Relaxed point defects in Tm2O2Te (I4/mmm)

Each is one defect in a periodic cell, named by the atoms that it adds and removes. Nearby atoms may have rearranged, and its site needn't be the most stable one. Unless it was free, the lattice is the bulk crystal's, which may come from another functional.

One interstitial H atom (HO24Te12Tm24, charge +1), relaxed in r2SCAN:
61
Lattice="7.7058 -7.7058 0 9.6322 1.9264 -6.1223 9.6322 1.9264 6.1223" pbc="T T T"
Tm 11.589 -3.844 -4.101
Tm 15.404 -3.829 -4.064
Tm 11.571 -0.03 -4.071
O 11.588 -5.778 -3.072
O 9.664 -3.831 -3.084
O 17.364 -3.835 -3.06
O 9.625 0.002 -3.055
O 17.338 -0.015 -3.062
O 11.554 1.933 -3.091
O 15.416 -5.785 -3.049
O 13.502 -3.851 -3.033
O 11.575 -1.931 -3.035
O 15.428 -1.922 -3.039
O 13.484 -0.015 -3.046
Tm 17.323 1.908 -2.054
Tm 13.504 -5.784 -2.003
Tm 17.346 -5.772 -2.018
Tm 9.674 -5.737 -2.039
Tm 5.78 -1.941 -2.02
Tm 9.633 -1.924 -2.009
Tm 13.501 -1.928 -1.985
Tm 17.353 -1.928 -1.994
Tm 13.489 1.925 -2.021
H 8.994 -7.021 -0.005
Te 23.226 -4.046 -0.004
Te 11.772 -3.893 -0.005
Te 15.66 -3.931 -0.001
Te 7.934 -3.807 -0.002
Te 19.485 -3.728 -0.004
Te 26.55 -3.643 0.006
Te 3.612 -0.11 -0.004
Te 15.299 -0.113 -0.001
Te 7.437 -0.021 -0.002
Te 11.382 0.057 -0.001
Te 19.282 0.185 -0.003
Tm 13.502 -5.784 1.997
Tm 17.345 -5.772 2.014
Tm 9.666 -5.736 2.04
Tm 5.779 -1.944 2.011
Tm 9.631 -1.928 2.009
Tm 13.499 -1.934 1.981
Tm 17.353 -1.934 1.998
Tm 13.487 1.922 2.01
Tm 17.321 1.904 2.047
O 15.413 -5.781 3.044
O 13.503 -3.852 3.032
O 11.575 -1.934 3.033
O 15.427 -1.926 3.038
O 5.762 -0.02 3.035
O 13.484 -0.016 3.037
O 11.586 -5.777 3.065
O 9.663 -3.831 3.085
O 17.369 -3.84 3.065
O 9.628 0.004 3.05
O 17.338 -0.015 3.059
O 11.554 1.934 3.085
O 15.391 1.907 3.079
Tm 11.591 -3.843 4.102
Tm 15.406 -3.829 4.066
Tm 11.575 -0.027 4.064
Te 13.595 -2.039 6.12
